Relaxed structures from a DFT study of one Ca atom on free-standing monolayer 1H-WS2 with one S vacancy in the upper face

They can include metastable forms and reference structures, such as a clean host or a free molecule. Learned potentials proposed many of the starting structures, and made any amorphous part.

A slab (CaS53W27), relaxed in r2SCAN+rVV10:
81
Lattice="14.2655 8.2362 0 -14.2655 8.2362 0 0 0 17" pbc="T T F"
S -0.001 0 6.442
S -1.596 2.781 6.535
S 1.595 2.781 6.535
S -11.06 8.227 6.535
S 11.058 8.227 6.535
S -1.612 13.7 6.535
S 1.61 13.7 6.535
S -4.761 2.748 6.618
S 4.759 2.748 6.618
S -9.491 5.479 6.605
S -6.334 5.49 6.633
S -3.176 5.494 6.626
S -0.001 5.514 6.605
S 3.174 5.494 6.626
S 6.332 5.49 6.633
S 9.488 5.479 6.605
S -7.921 8.238 6.626
S -4.756 8.236 6.642
S -1.589 8.242 6.633
S 1.587 8.243 6.633
S 4.754 8.236 6.642
S 7.919 8.238 6.626
S -6.345 10.975 6.633
S -3.172 10.975 6.626
S -0.001 10.976 6.618
S 3.17 10.976 6.626
S 6.343 10.975 6.633
W -1.559 0.899 8.016
W 1.557 0.899 8.017
W -0.001 14.673 8.016
W -0.001 3.643 8.119
W -11.111 6.414 8.119
W 11.109 6.414 8.118
W -3.16 3.645 8.167
W 3.157 3.645 8.167
W -6.337 3.658 8.193
W 6.335 3.658 8.193
W -7.929 6.406 8.186
W -4.752 6.402 8.201
W -1.585 6.403 8.186
W 1.583 6.403 8.186
W 4.75 6.402 8.201
W 7.927 6.406 8.185
W -9.53 9.149 8.167
W -6.347 9.15 8.201
W 6.344 9.15 8.201
W 9.528 9.149 8.167
W -3.17 9.156 8.201
W -0.001 9.156 8.193
W 3.168 9.156 8.201
W -4.754 11.898 8.185
W -1.579 11.914 8.167
W 1.577 11.914 8.167
W 4.752 11.898 8.186
S -4.736 2.734 9.74
S -1.529 2.652 9.679
S 1.526 2.652 9.68
S 4.734 2.733 9.739
S -9.543 5.509 9.722
S -3.157 5.466 9.748
S -0.001 5.454 9.722
S 3.155 5.466 9.748
S 9.541 5.509 9.722
S -11.206 8.232 9.68
S -7.954 8.236 9.748
S 7.952 8.236 9.748
S 11.204 8.232 9.68
S -3.157 11.006 9.748
S -0.001 11.005 9.74
S 3.155 11.006 9.748
S -1.535 13.823 9.679
S 1.532 13.823 9.679
S -6.346 5.489 9.757
S 6.344 5.489 9.757
S -4.756 8.236 9.763
S -1.582 8.233 9.757
S 1.58 8.233 9.757
S 4.754 8.236 9.763
S -6.34 10.986 9.757
S 6.338 10.986 9.757
Ca 14.261 8.233 10.558

A slab (CaS53W27), relaxed in r2SCAN+rVV10:
81
Lattice="14.2655 8.2362 0 -14.2655 8.2362 0 0 0 17" pbc="T T F"
S -0.013 0.029 6.422
S -1.604 2.838 6.5
S 11.023 8.238 6.498
S -11.057 8.256 6.527
S 1.605 13.715 6.527
S 1.583 2.739 6.566
S -4.772 2.777 6.578
S 4.75 2.766 6.624
S -9.469 5.488 6.573
S -6.325 5.521 6.605
S -3.173 5.535 6.603
S 0.005 5.527 6.6
S 3.164 5.486 6.632
S 6.328 5.5 6.63
S 9.5 5.501 6.599
S 4.744 8.238 6.631
S 7.903 8.249 6.602
S -7.911 8.267 6.612
S -4.743 8.277 6.632
S -1.581 8.274 6.63
S 1.584 8.255 6.633
S -6.338 11.005 6.633
S -3.151 11.021 6.631
S -0.002 11.007 6.624
S 3.169 10.985 6.612
S 6.34 10.985 6.605
S -1.561 13.764 6.566
W -1.613 0.951 7.95
W -12.705 9.024 8.044
W 0.117 14.759 8.044
W -3.175 3.678 8.132
W -0.025 3.653 8.108
W -11.078 6.417 8.1
W 11.108 6.464 8.107
W 9.51 9.179 8.132
W 3.147 3.639 8.176
W -6.34 3.682 8.16
W 6.335 3.674 8.195
W -7.917 6.426 8.161
W -4.748 6.434 8.18
W -1.582 6.427 8.175
W 1.581 6.413 8.187
W 4.745 6.408 8.198
W 7.927 6.425 8.174
W -9.523 9.158 8.164
W -6.337 9.176 8.192
W -3.158 9.191 8.198
W 0.004 9.181 8.195
W 3.168 9.169 8.192
W 6.338 9.163 8.18
W -4.744 11.928 8.186
W 1.591 11.936 8.164
W 4.76 11.911 8.161
W -1.56 11.96 8.176
S -1.567 2.676 9.648
S 11.182 8.286 9.648
S 1.502 2.609 9.673
S 4.734 2.741 9.743
S -4.747 2.762 9.706
S -9.515 5.515 9.703
S -6.339 5.509 9.73
S -3.162 5.49 9.727
S -0.007 5.462 9.716
S 9.55 5.544 9.715
S -11.168 8.202 9.689
S -7.94 8.248 9.736
S 7.948 8.261 9.726
S 0.011 11.035 9.743
S 3.171 11.021 9.736
S 6.343 11.003 9.73
S 1.597 13.839 9.689
S -1.49 13.899 9.672
S 3.149 5.469 9.751
S 6.347 5.507 9.753
S 1.584 8.249 9.755
S 4.755 8.249 9.753
S -4.747 8.262 9.753
S -1.578 8.254 9.753
S -6.333 11.008 9.755
S -3.144 11.043 9.75
Ca -0.312 0.203 10.578

A slab (CaS53W27), relaxed in r2SCAN+rVV10:
81
Lattice="14.2655 8.2362 0 -14.2655 8.2362 0 0 0 17" pbc="T T F"
Ca -0.001 14.595 5.982
S -0.001 0.106 7.681
S -1.611 2.743 7.817
S 1.609 2.743 7.817
S -9.462 5.476 7.84
S 9.46 5.476 7.839
S -11.013 8.248 7.76
S 11.01 8.248 7.76
S -1.619 13.724 7.825
S 1.617 13.723 7.825
S -4.773 2.757 7.862
S 4.771 2.757 7.862
S -6.318 5.491 7.88
S -3.165 5.49 7.878
S -0.001 5.477 7.872
S 3.163 5.491 7.878
S 6.316 5.491 7.88
S -7.888 8.239 7.868
S -4.737 8.235 7.896
S -1.581 8.232 7.897
S 1.579 8.232 7.897
S 4.735 8.235 7.896
S 7.885 8.239 7.868
S -6.337 10.977 7.882
S -3.166 10.978 7.883
S -0.001 10.98 7.878
S 3.164 10.978 7.883
S 6.334 10.977 7.882
W -12.634 9.033 9.276
W 12.631 9.032 9.276
W -3.171 3.64 9.413
W -0.001 3.602 9.388
W 3.169 3.64 9.413
W 6.34 3.659 9.44
W -11.048 6.447 9.363
W -7.91 6.406 9.428
W -1.579 6.388 9.447
W 1.577 6.388 9.447
W 7.908 6.406 9.428
W 11.045 6.448 9.363
W -9.5 9.148 9.404
W 9.498 9.148 9.405
W -6.328 9.151 9.45
W 6.326 9.151 9.45
W -4.753 11.906 9.434
W -1.573 11.92 9.424
W 1.571 11.92 9.424
W 4.75 11.906 9.434
W 7.923 11.895 9.44
W -0.001 14.852 9.351
W -4.739 6.399 9.453
W 4.737 6.399 9.453
W -3.16 9.158 9.458
W -0.001 9.159 9.453
W 3.158 9.158 9.458
S -1.559 2.594 10.905
S 1.557 2.595 10.905
S -1.55 13.88 10.913
S 1.548 13.88 10.914
S -0.001 5.419 10.985
S -9.523 5.516 10.975
S -6.337 5.488 11.006
S -3.152 5.452 11.007
S 3.15 5.452 11.006
S 6.335 5.488 11.006
S 9.521 5.516 10.975
S -11.146 8.223 10.952
S -7.935 8.236 10.995
S -4.744 8.235 11.018
S -1.577 8.228 11.016
S 1.574 8.228 11.016
S 4.741 8.235 11.018
S 7.932 8.236 10.995
S 11.144 8.223 10.952
S -9.522 10.965 10.986
S -6.334 10.989 11.005
S -3.151 11.019 11.003
S -0.001 11.025 11.001
S 3.149 11.019 11.003
S 6.332 10.989 11.005
S 9.52 10.965 10.986

A slab (CaS53W27), relaxed in r2SCAN+rVV10:
81
Lattice="14.2655 8.2362 0 -14.2655 8.2362 0 0 0 17" pbc="T T F"
Ca 12.675 7.318 6.017
S 0.073 0.042 7.698
S -1.593 2.781 7.75
S 11.008 8.274 7.746
S -1.595 13.633 7.747
S 1.612 13.702 7.749
S -4.778 2.769 7.828
S 1.617 2.782 7.767
S 4.765 2.751 7.84
S -9.494 5.487 7.825
S -3.175 5.497 7.84
S 0.005 5.507 7.826
S 3.175 5.5 7.845
S 6.325 5.49 7.848
S 9.478 5.473 7.808
S -11.049 8.246 7.767
S -7.915 8.237 7.845
S -1.588 8.23 7.849
S 7.889 8.24 7.833
S -3.185 10.948 7.833
S -6.349 10.969 7.848
S 0.008 10.951 7.828
S 3.172 10.975 7.839
S 6.333 10.982 7.849
S -6.339 5.495 7.851
S -4.759 8.226 7.859
S 1.588 8.235 7.851
S 4.745 8.238 7.859
W -1.562 0.902 9.24
W 0.002 14.67 9.24
W 1.586 0.917 9.27
W 0.008 3.637 9.341
W -11.113 6.424 9.34
W 11.106 6.413 9.314
W -3.16 3.645 9.373
W -6.345 3.663 9.408
W 3.165 3.655 9.388
W 6.339 3.66 9.41
W -7.929 6.408 9.406
W -4.753 6.397 9.418
W -1.583 6.396 9.402
W 1.585 6.402 9.407
W 4.75 6.407 9.419
W 7.922 6.409 9.391
W -9.518 9.149 9.387
W -6.343 9.147 9.419
W -3.172 9.144 9.415
W 0 9.147 9.408
W 3.163 9.158 9.418
W 6.332 9.154 9.415
W 9.495 9.162 9.371
W -4.754 11.893 9.391
W -1.584 11.879 9.371
W 1.576 11.914 9.372
W 4.747 11.904 9.401
S -1.535 2.641 10.885
S 1.544 2.666 10.909
S 0 5.445 10.942
S -9.55 5.514 10.941
S 9.551 5.515 10.92
S -11.185 8.24 10.908
S 11.186 8.236 10.867
S -0.002 11.004 10.95
S -1.54 13.807 10.866
S 1.52 13.823 10.885
S 4.739 2.736 10.96
S -6.348 5.488 10.977
S -3.155 5.456 10.963
S 3.159 5.471 10.972
S 6.349 5.493 10.972
S -7.949 8.236 10.972
S -4.755 8.229 10.983
S -1.582 8.226 10.975
S 1.579 8.232 10.977
S 4.749 8.241 10.983
S 7.945 8.238 10.96
S -6.334 10.988 10.971
S -3.159 10.998 10.961
S 3.147 11.013 10.963
S 6.332 10.99 10.974
S 9.528 10.97 10.95

A slab (CaS53W27), relaxed in r2SCAN+rVV10:
81
Lattice="14.2655 8.2362 0 -14.2655 8.2362 0 0 0 17" pbc="T T F"
Ca 0 1.89 6.009
S -1.698 2.833 7.713
S 11.039 8.238 7.731
S -0.027 16.393 7.651
S 1.643 2.716 7.797
S -6.344 5.505 7.845
S -3.201 5.54 7.825
S -0.002 5.523 7.801
S 3.178 5.489 7.844
S -11.068 8.227 7.768
S 7.902 8.229 7.832
S 6.33 10.968 7.846
S 9.459 10.998 7.81
S -4.757 13.721 7.831
S -1.552 13.719 7.803
S 1.602 13.677 7.777
S 4.789 13.701 7.815
S 6.338 5.484 7.861
S -7.922 8.246 7.855
S 1.586 8.243 7.857
S 4.75 8.227 7.864
S -4.762 8.261 7.866
S -1.592 8.26 7.853
S -9.492 10.98 7.852
S -6.338 10.986 7.868
S -3.167 10.992 7.856
S -0.002 10.978 7.853
S 3.169 10.964 7.851
W -1.578 0.951 9.177
W -0.055 3.642 9.303
W 11.124 6.445 9.337
W -12.722 8.941 9.3
W 3.187 14.626 9.343
W 0.117 14.712 9.304
W 3.174 3.644 9.39
W -3.205 3.68 9.353
W -7.93 6.406 9.405
W -4.763 6.42 9.414
W -1.591 6.409 9.387
W 1.581 6.393 9.397
W 4.749 6.395 9.423
W 7.934 6.41 9.404
W -9.535 9.141 9.398
W 3.169 9.147 9.425
W 6.342 9.144 9.416
W -6.348 9.16 9.431
W -3.17 9.169 9.427
W 0 9.155 9.419
W 9.512 9.158 9.354
W -7.927 11.894 9.426
W -4.746 11.911 9.419
W -1.572 11.917 9.4
W 1.588 11.901 9.402
W 4.754 11.889 9.405
W 7.912 11.901 9.399
S 1.497 2.6 10.839
S -4.747 2.74 10.936
S -1.571 2.665 10.856
S -0.014 5.428 10.919
S 9.563 5.533 10.945
S -11.189 8.183 10.939
S 11.218 8.285 10.855
S -1.498 13.846 10.891
S 1.589 13.801 10.938
S 4.724 2.729 10.973
S -6.347 5.492 10.972
S -3.166 5.475 10.955
S 3.146 5.454 10.972
S 6.35 5.494 10.982
S -7.956 8.234 10.976
S -4.757 8.245 10.99
S -1.584 8.226 10.975
S 1.578 8.218 10.977
S 4.757 8.227 10.986
S 7.963 8.243 10.96
S -6.335 10.995 10.991
S -3.152 11.017 10.984
S 0 11.003 10.975
S 3.165 10.991 10.978
S 6.34 10.98 10.973
S 4.741 13.729 10.951
